Relaxed structures: R-3c LaAlO3(11-20) on R-3 MnTiO3(10-14)

1 cell of LaAlO3(11-20) on 1 of MnTiO3(10-14), with [1-10-1] along [1-210]; the film is strained by +0.0% and −4.2% in the plane and +0.9% along its normal. The learned potential PET-MAD placed the film on the substrate, for up to three pairs of terminations. DFT then relaxed up to 6 Å on each side of the interface, with the rest of the substrate held and the rest of the film rigid, and the same atoms of each slab alone.

The interface (14 Al, 14 La, 14 Mn, 84 O and 14 Ti atoms), relaxed in r2SCAN+rVV10:
140
Lattice="5.113 0 0 0 7.5555 0 0 0 51.2" pbc="T T F"
O 1.53 0.276 6.756
O 4.293 1.34 7.41
O 0.657 5.157 7.447
Ti 0.183 6.928 7.728
Mn 0.107 3.09 7.877
Ti 2.657 0.873 8.032
Mn 2.469 4.791 8.3
O 3.449 6.571 8.34
O 1.964 2.699 8.402
O 1.034 7.467 9.241
O 4.101 3.838 9.355
O 3.276 1.127 10.102
O 1.705 4.784 10.169
Ti 2.577 2.808 10.396
Mn 2.579 6.68 10.411
Mn 0.014 0.623 10.835
Ti 0.009 4.409 10.842
O 0.872 2.477 11.111
O 4.415 6.118 11.137
O 3.574 3.412 11.88
O 1.557 7.299 12.057
O 4.236 0.664 12.792
O 0.68 4.62 12.751
Mn 0 2.523 13.125
Ti 0 6.348 13.065
Mn 2.557 4.114 13.498
Ti 2.557 0.289 13.557
O 3.433 5.972 13.831
O 1.876 2.017 13.872
O 0.999 6.893 14.566
O 4.114 3.204 14.82
O 3.237 0.525 15.514
O 1.679 4.124 15.555
Ti 2.557 2.253 15.828
Mn 2.557 5.983 15.888
Mn 0 0.018 16.261
Ti 0 3.749 16.32
O 0.877 1.877 16.594
O 4.433 5.477 16.635
O 3.556 2.798 17.329
O 1.557 6.664 17.583
O 4.236 0.029 18.318
O 0.68 3.985 18.277
Ti 0 5.713 18.591
Mn 0 1.887 18.651
Mn 2.557 3.479 19.024
Ti 2.557 7.209 19.084
O 1.876 1.381 19.398
O 3.433 5.337 19.357
O 0.998 6.263 20.075
O 4.117 2.577 20.326
O 3.218 7.45 21.013
O 1.677 3.49 21.092
Ti 2.534 1.613 21.32
Mn 2.526 5.348 21.425
Mn 5.093 6.957 21.736
Ti 5.09 3.127 21.82
O 0.876 1.262 22.097
O 4.416 4.832 22.093
O 3.579 2.136 22.807
O 1.423 6.029 23.035
O 4.134 7.025 23.698
O 0.567 3.374 23.913
Mn 5.057 1.243 24.131
Ti 4.971 5.135 24.087
Mn 2.509 2.817 24.375
O 3.253 4.718 24.538
Ti 2.466 6.67 24.485
O 1.801 0.823 24.792
O 0.751 5.915 25.619
O 3.262 2.655 26.235
O 3.237 6.549 26.228
O 4.933 0.819 27.093
La 2.225 4.603 27.227
Al 4.767 6.434 27.203
La 2.233 0.793 27.335
Al 4.638 2.637 27.425
O 4.731 4.492 27.424
O 1.03 2.656 28.481
O 0.992 6.461 28.52
O 3.583 6.545 28.703
O 3.589 2.499 28.85
O 2.239 4.545 29.858
La 4.771 0.717 30.026
Al 2.191 2.663 30.005
La 4.765 4.561 29.969
Al 2.227 6.421 29.968
O 2.141 0.757 30.1
O 0.823 2.747 31.239
O 0.938 6.332 31.338
O 3.495 6.366 31.329
O 3.37 2.716 31.459
O 4.757 0.762 32.571
La 2.202 0.762 32.688
Al 4.758 2.65 32.694
La 2.202 4.54 32.701
Al 4.758 6.428 32.694
O 4.759 4.539 32.818
O 0.992 2.57 33.973
O 3.41 6.507 33.973
O 3.549 2.571 34.115
O 0.853 6.508 34.115
O 2.2 4.539 35.27
La 4.759 0.762 35.4
Al 2.201 2.651 35.393
La 4.758 4.54 35.387
Al 2.201 6.428 35.394
O 2.202 0.761 35.517
O 0.854 2.73 36.672
O 3.548 6.347 36.673
O 3.41 2.73 36.814
O 0.992 6.349 36.814
O 4.757 0.762 37.97
La 2.202 0.762 38.086
Al 4.758 2.65 38.093
La 2.202 4.54 38.099
Al 4.758 6.428 38.093
O 4.759 4.539 38.216
O 3.38 6.497 39.328
O 0.929 2.572 39.436
O 3.479 2.574 39.427
O 0.834 6.508 39.532
O 2.174 4.54 40.682
La 4.77 0.777 40.775
Al 2.203 2.646 40.795
La 4.782 4.525 40.751
Al 2.193 6.43 40.797
O 2.208 0.759 40.892
O 3.62 6.356 41.939
O 3.562 2.728 42.003
O 0.972 2.696 42.243
O 1.031 6.379 42.313
Al 4.635 2.671 43.426
Al 4.649 6.406 43.407
O 4.901 0.768 43.534
La 2.27 0.766 43.553
La 2.277 4.537 43.592
O 4.928 4.532 43.686
O 3.217 6.446 44.522
O 3.202 2.629 44.559

The strained slab of R-3c LaAlO3(11-20) alone (14 Al, 14 La and 42 O atoms), relaxed in r2SCAN+rVV10:
70
Lattice="5.113 0 0 0 7.5555 0 0 0 32" pbc="T T F"
O 3.18 6.412 6.828
O 3.189 2.679 6.868
O 4.892 0.764 7.701
La 2.239 0.763 7.752
La 2.238 4.55 7.816
O 4.872 4.554 7.865
Al 4.618 2.636 7.979
Al 4.604 6.458 7.96
O 1.006 2.603 9.06
O 0.951 6.492 9.125
O 3.597 2.589 9.447
O 3.539 6.521 9.382
O 2.178 4.547 10.475
La 4.758 0.758 10.623
Al 2.169 2.663 10.588
La 4.743 4.561 10.604
Al 2.18 6.435 10.589
O 2.151 0.773 10.71
O 0.8 2.744 11.844
O 0.899 6.357 11.944
O 3.452 6.355 11.96
O 3.349 2.737 12.063
O 4.731 0.771 13.179
La 2.176 0.772 13.295
Al 4.732 2.66 13.302
La 2.177 4.55 13.308
Al 4.732 6.438 13.302
O 4.733 4.549 13.425
O 0.966 2.579 14.581
O 3.384 6.517 14.58
O 3.523 2.581 14.722
O 0.828 6.518 14.722
O 2.175 4.549 15.878
La 4.733 0.772 16.007
Al 2.176 2.66 16.001
La 4.733 4.55 15.994
Al 2.176 6.438 16.001
O 2.177 0.771 16.124
O 0.828 2.739 17.279
O 3.523 6.357 17.28
O 3.384 2.74 17.422
O 0.967 6.359 17.421
O 4.731 0.771 18.577
La 2.176 0.772 18.693
Al 4.732 2.66 18.7
La 2.177 4.55 18.706
Al 4.732 6.438 18.7
O 4.733 4.549 18.823
O 3.354 6.506 19.935
O 0.904 2.582 20.043
O 3.453 2.584 20.034
O 0.808 6.518 20.14
O 2.148 4.55 21.29
La 4.744 0.786 21.382
Al 2.178 2.656 21.402
La 4.756 4.535 21.358
Al 2.168 6.44 21.404
O 2.182 0.769 21.499
O 3.594 6.366 22.546
O 3.536 2.737 22.61
O 0.947 2.705 22.851
O 1.006 6.389 22.92
Al 4.609 2.68 24.033
Al 4.624 6.416 24.014
O 4.875 0.778 24.142
La 2.244 0.776 24.16
La 2.251 4.546 24.2
O 4.903 4.542 24.293
O 3.191 6.456 25.13
O 3.177 2.638 25.166

The interface (14 Al, 14 La, 14 Mn, 84 O and 14 Ti atoms), relaxed in r2SCAN+rVV10:
140
Lattice="5.113 0 0 0 7.5555 0 0 0 51.2" pbc="T T F"
O 1.53 0.276 6.757
O 4.293 1.34 7.411
O 0.657 5.157 7.448
Ti 0.183 6.928 7.73
Mn 0.107 3.09 7.878
Ti 2.657 0.873 8.033
Mn 2.469 4.791 8.301
O 3.449 6.571 8.342
O 1.964 2.699 8.403
O 1.034 7.467 9.242
O 4.101 3.838 9.356
O 3.276 1.127 10.103
O 1.705 4.784 10.17
Ti 2.577 2.808 10.397
Mn 2.579 6.68 10.412
Mn 0.014 0.623 10.836
Ti 0.009 4.409 10.844
O 0.872 2.477 11.112
O 4.415 6.118 11.138
O 3.574 3.412 11.882
O 1.557 7.299 12.058
O 4.236 0.664 12.793
O 0.68 4.62 12.752
Mn 0 2.523 13.126
Ti 0 6.348 13.066
Mn 2.557 4.114 13.499
Ti 2.557 0.289 13.559
O 3.433 5.972 13.832
O 1.876 2.017 13.873
O 0.999 6.893 14.567
O 4.114 3.204 14.821
O 3.237 0.525 15.515
O 1.679 4.124 15.556
Ti 2.557 2.253 15.829
Mn 2.557 5.983 15.889
Mn 0 0.018 16.262
Ti 0 3.749 16.322
O 0.877 1.877 16.595
O 4.433 5.477 16.636
O 3.556 2.798 17.33
O 1.557 6.664 17.584
O 4.236 0.029 18.319
O 0.68 3.985 18.278
Ti 0 5.713 18.593
Mn 0 1.887 18.652
Mn 2.557 3.479 19.025
Ti 2.557 7.209 19.085
O 1.876 1.381 19.399
O 3.433 5.337 19.358
O 1.005 6.257 20.077
O 4.103 2.576 20.326
O 3.233 7.457 21.02
O 1.678 3.495 21.065
Ti 2.558 1.619 21.333
Mn 2.559 5.341 21.399
Mn 0.008 6.945 21.732
Ti 5.102 3.156 21.811
O 0.876 1.252 22.078
O 4.435 4.868 22.115
O 3.566 2.172 22.835
O 1.559 5.979 23.066
O 0.606 3.376 23.747
O 4.258 6.981 23.707
Mn 0.058 1.248 24.089
Ti 5.09 5.146 24.109
Mn 2.444 2.885 24.408
Ti 2.567 6.672 24.516
O 1.987 0.829 24.722
O 3.436 4.626 24.746
O 0.913 5.995 25.597
O 3.431 6.667 26.247
O 1.512 2.954 26.26
O 5.027 1.007 27.008
Al 4.988 6.585 27.196
La 2.473 0.97 27.286
La 2.481 4.763 27.302
Al 0.079 2.827 27.412
O 4.942 4.661 27.482
O 1.302 6.697 28.425
O 3.66 2.71 28.473
O 3.906 6.717 28.781
O 1.09 2.738 28.87
O 2.497 4.728 29.872
La 5.04 0.917 30.025
Al 2.499 2.83 30.012
La 5.042 4.737 29.996
Al 2.504 6.615 29.978
O 2.485 0.936 30.117
O 3.884 2.905 31.233
O 1.122 6.535 31.229
O 3.678 6.533 31.449
O 1.337 2.919 31.48
O 5.054 0.945 32.58
La 2.496 0.945 32.696
Al 5.053 2.833 32.703
La 2.496 4.723 32.71
Al 5.053 6.611 32.703
O 5.052 4.722 32.827
O 3.706 2.753 33.982
O 1.288 6.691 33.981
O 1.15 2.754 34.123
O 3.845 6.691 34.124
O 2.498 4.723 35.279
La 5.052 0.945 35.409
Al 2.497 2.834 35.402
La 5.053 4.723 35.396
Al 2.497 6.611 35.402
O 2.496 0.944 35.526
O 3.845 2.913 36.681
O 1.15 6.531 36.681
O 1.288 2.913 36.823
O 3.706 6.532 36.823
O 5.054 0.945 37.978
La 2.496 0.945 38.095
Al 5.053 2.833 38.102
La 2.496 4.723 38.108
Al 5.053 6.611 38.101
O 5.052 4.722 38.225
O 3.649 2.762 39.313
O 1.345 6.679 39.311
O 1.105 2.771 39.572
O 3.889 6.674 39.573
O 2.499 4.722 40.716
La 5.052 0.946 40.788
Al 2.49 2.828 40.805
La 5.052 4.724 40.765
Al 2.503 6.616 40.806
O 2.496 0.944 40.889
O 3.922 2.878 41.901
O 1.069 6.564 41.903
O 1.339 2.876 42.395
O 3.652 6.569 42.4
Al 4.872 2.848 43.407
Al 0.121 6.597 43.408
O 5.054 0.946 43.487
La 2.496 0.948 43.576
La 2.496 4.723 43.629
O 5.053 4.721 43.602
O 3.47 2.814 44.554
O 1.519 6.631 44.557

The strained slab of R-3c LaAlO3(11-20) alone (14 Al, 14 La and 42 O atoms), relaxed in r2SCAN+rVV10:
70
Lattice="5.113 0 0 0 7.5555 0 0 0 32" pbc="T T F"
O 1.529 2.86 6.841
O 3.47 6.601 6.841
La 2.499 0.953 7.757
O 5.056 0.953 7.794
La 2.499 4.73 7.806
O 5.056 4.731 7.901
Al 0.128 2.827 7.98
Al 4.87 6.634 7.98
O 3.658 2.801 8.983
O 1.341 6.659 8.983
O 1.071 2.797 9.489
O 3.928 6.664 9.489
O 2.5 4.731 10.492
La 5.056 0.953 10.62
Al 2.503 2.848 10.588
La 5.056 4.731 10.598
Al 2.496 6.613 10.588
O 2.499 0.953 10.669
O 3.897 2.904 11.812
O 1.102 6.556 11.811
O 1.35 2.912 12.086
O 3.649 6.549 12.087
O 5.057 0.953 13.178
La 2.499 0.953 13.294
Al 5.056 2.841 13.301
La 2.499 4.731 13.308
Al 5.056 6.62 13.301
O 5.055 4.73 13.425
O 3.709 2.761 14.58
O 1.291 6.699 14.579
O 1.153 2.762 14.722
O 3.848 6.699 14.722
O 2.501 4.731 15.877
La 5.055 0.953 16.007
Al 2.5 2.842 16
La 5.056 4.731 15.993
Al 2.5 6.619 16
O 2.499 0.952 16.124
O 3.848 2.921 17.279
O 1.153 6.539 17.279
O 1.291 2.921 17.421
O 3.709 6.54 17.421
O 5.057 0.953 18.576
La 2.499 0.953 18.693
Al 5.056 2.841 18.7
La 2.499 4.731 18.706
Al 5.056 6.62 18.699
O 5.055 4.73 18.823
O 3.652 2.771 19.911
O 1.347 6.687 19.909
O 1.108 2.779 20.17
O 3.892 6.682 20.171
O 2.502 4.73 21.314
La 5.055 0.954 21.386
Al 2.493 2.836 21.403
La 5.055 4.732 21.363
Al 2.505 6.624 21.404
O 2.499 0.952 21.487
O 3.925 2.886 22.499
O 1.072 6.572 22.5
O 1.342 2.884 22.994
O 3.655 6.577 22.998
Al 4.875 2.856 24.005
Al 0.124 6.605 24.006
O 5.057 0.954 24.085
La 2.499 0.956 24.174
La 2.499 4.731 24.227
O 5.056 4.729 24.201
O 3.473 2.822 25.152
O 1.522 6.639 25.155

The interface (14 Al, 14 La, 14 Mn, 84 O and 14 Ti atoms), relaxed in r2SCAN+rVV10:
140
Lattice="5.113 0 0 0 7.5555 0 0 0 51.2" pbc="T T F"
O 1.53 0.276 6.751
O 4.293 1.34 7.405
O 0.657 5.157 7.442
Ti 0.183 6.928 7.724
Mn 0.107 3.09 7.872
Ti 2.657 0.873 8.027
Mn 2.469 4.791 8.295
O 3.449 6.571 8.336
O 1.964 2.699 8.397
O 1.034 7.467 9.236
O 4.101 3.838 9.35
O 3.276 1.127 10.097
O 1.705 4.784 10.164
Ti 2.577 2.808 10.391
Mn 2.579 6.68 10.407
Mn 0.014 0.623 10.831
Ti 0.009 4.409 10.838
O 0.872 2.477 11.107
O 4.415 6.118 11.132
O 3.574 3.412 11.876
O 1.557 7.299 12.052
O 0.68 4.62 12.746
O 4.236 0.664 12.787
Mn 0 2.523 13.12
Ti 0 6.348 13.06
Mn 2.557 4.114 13.493
Ti 2.557 0.289 13.553
O 3.433 5.972 13.826
O 1.876 2.017 13.867
O 0.999 6.893 14.561
O 4.114 3.204 14.815
O 3.237 0.525 15.509
O 1.679 4.124 15.55
Ti 2.557 2.253 15.824
Mn 2.557 5.983 15.883
Mn 0 0.018 16.256
Ti 0 3.749 16.316
O 0.877 1.877 16.589
O 4.433 5.477 16.63
O 3.556 2.798 17.324
O 1.557 6.664 17.578
O 4.236 0.029 18.314
O 0.68 3.985 18.272
Mn 0 1.887 18.646
Ti 0 5.713 18.587
Mn 2.557 3.479 19.019
Ti 2.557 7.209 19.079
O 1.876 1.381 19.393
O 3.433 5.337 19.352
O 1.005 6.257 20.072
O 4.103 2.575 20.32
O 3.232 7.457 21.014
O 1.678 3.494 21.059
Ti 2.557 1.618 21.327
Mn 2.558 5.34 21.392
Mn 0.007 6.947 21.726
Ti 5.101 3.153 21.806
O 0.876 1.252 22.075
O 4.434 4.867 22.11
O 3.566 2.171 22.828
O 1.557 5.978 23.06
O 0.603 3.376 23.742
O 4.257 6.982 23.7
Mn 0.056 1.249 24.096
Ti 5.088 5.145 24.1
Mn 2.446 2.886 24.395
Ti 2.567 6.674 24.506
O 1.989 0.83 24.716
O 3.436 4.627 24.738
O 0.908 5.997 25.596
O 1.523 2.962 26.244
O 3.424 6.663 26.235
O 5.02 1.017 26.964
Al 4.982 6.588 27.182
La 2.475 0.972 27.278
La 2.478 4.766 27.295
Al 0.083 2.825 27.395
O 4.937 4.655 27.481
O 1.285 6.707 28.44
O 3.689 2.695 28.507
O 3.894 6.737 28.743
O 1.115 2.716 28.826
O 2.498 4.728 29.849
La 5.042 0.917 30.019
Al 2.485 2.827 30.005
La 5.043 4.731 29.997
Al 2.521 6.615 29.97
O 2.484 0.932 30.131
O 3.803 2.908 31.31
O 1.195 6.527 31.3
O 1.255 2.936 31.391
O 3.753 6.515 31.366
O 5.053 0.943 32.575
La 2.495 0.942 32.691
Al 5.052 2.831 32.698
La 2.495 4.72 32.705
Al 5.052 6.609 32.698
O 5.051 4.721 32.821
O 1.287 2.752 33.976
O 3.705 6.69 33.977
O 3.843 2.752 34.119
O 1.148 6.688 34.118
O 2.497 4.72 35.274
La 5.051 0.942 35.404
Al 2.495 2.832 35.397
La 5.051 4.72 35.39
Al 2.496 6.609 35.397
O 2.494 0.943 35.52
O 1.149 2.912 36.676
O 3.843 6.53 36.675
O 3.705 2.911 36.817
O 1.287 6.529 36.818
O 5.053 0.943 37.973
La 2.495 0.942 38.089
Al 5.052 2.831 38.096
La 2.495 4.72 38.103
Al 5.052 6.609 38.096
O 5.051 4.721 38.22
O 3.715 2.747 39.378
O 1.276 6.695 39.377
O 1.17 2.765 39.497
O 3.822 6.676 39.499
O 2.495 4.722 40.697
La 5.051 0.941 40.779
Al 2.502 2.827 40.8
La 5.05 4.718 40.765
Al 2.488 6.615 40.801
O 2.498 0.943 40.9
O 3.903 2.893 41.93
O 1.083 6.551 41.928
O 1.316 2.881 42.363
O 3.671 6.559 42.37
Al 4.864 2.847 43.418
Al 0.125 6.592 43.419
O 5.051 0.944 43.49
La 2.494 0.941 43.564
La 2.494 4.716 43.62
O 5.053 4.719 43.628
O 3.453 2.807 44.559
O 1.532 6.633 44.561

The strained slab of R-3c LaAlO3(11-20) alone (14 Al, 14 La and 42 O atoms), relaxed in r2SCAN+rVV10:
70
Lattice="5.113 0 0 0 7.5555 0 0 0 32" pbc="T T F"
O 1.54 2.861 6.832
O 3.452 6.594 6.832
La 2.496 0.95 7.758
O 5.052 0.95 7.765
La 2.496 4.727 7.814
O 5.053 4.728 7.894
Al 0.131 2.822 7.965
Al 4.861 6.633 7.965
O 3.675 2.791 9.009
O 1.317 6.664 9.01
O 1.084 2.779 9.456
O 3.908 6.675 9.457
O 2.496 4.727 10.477
La 5.053 0.95 10.617
Al 2.485 2.845 10.588
La 5.053 4.728 10.601
Al 2.507 6.61 10.588
O 2.496 0.95 10.685
O 3.825 2.905 11.884
O 1.167 6.549 11.885
O 1.276 2.926 12.012
O 3.717 6.529 12.012
O 5.054 0.95 13.179
La 2.496 0.949 13.295
Al 5.053 2.838 13.302
La 2.495 4.727 13.308
Al 5.053 6.616 13.302
O 5.052 4.728 13.425
O 1.288 2.759 14.58
O 3.706 6.697 14.581
O 3.844 2.759 14.722
O 1.149 6.695 14.722
O 2.498 4.727 15.878
La 5.052 0.949 16.007
Al 2.496 2.839 16.001
La 5.052 4.727 15.994
Al 2.497 6.616 16.001
O 2.495 0.95 16.124
O 1.149 2.919 17.28
O 3.844 6.537 17.279
O 3.706 2.918 17.421
O 1.288 6.536 17.422
O 5.054 0.95 18.577
La 2.496 0.949 18.693
Al 5.053 2.838 18.7
La 2.495 4.727 18.707
Al 5.053 6.616 18.7
O 5.052 4.728 18.823
O 3.716 2.754 19.982
O 1.277 6.702 19.98
O 1.171 2.772 20.101
O 3.823 6.683 20.103
O 2.496 4.729 21.301
La 5.052 0.948 21.383
Al 2.502 2.834 21.404
La 5.051 4.725 21.369
Al 2.489 6.622 21.405
O 2.499 0.95 21.504
O 3.904 2.9 22.534
O 1.084 6.558 22.532
O 1.316 2.888 22.967
O 3.672 6.566 22.974
Al 4.865 2.854 24.022
Al 0.126 6.599 24.023
O 5.052 0.951 24.094
La 2.495 0.948 24.168
La 2.495 4.723 24.224
O 5.054 4.726 24.232
O 3.454 2.814 25.163
O 1.533 6.64 25.165
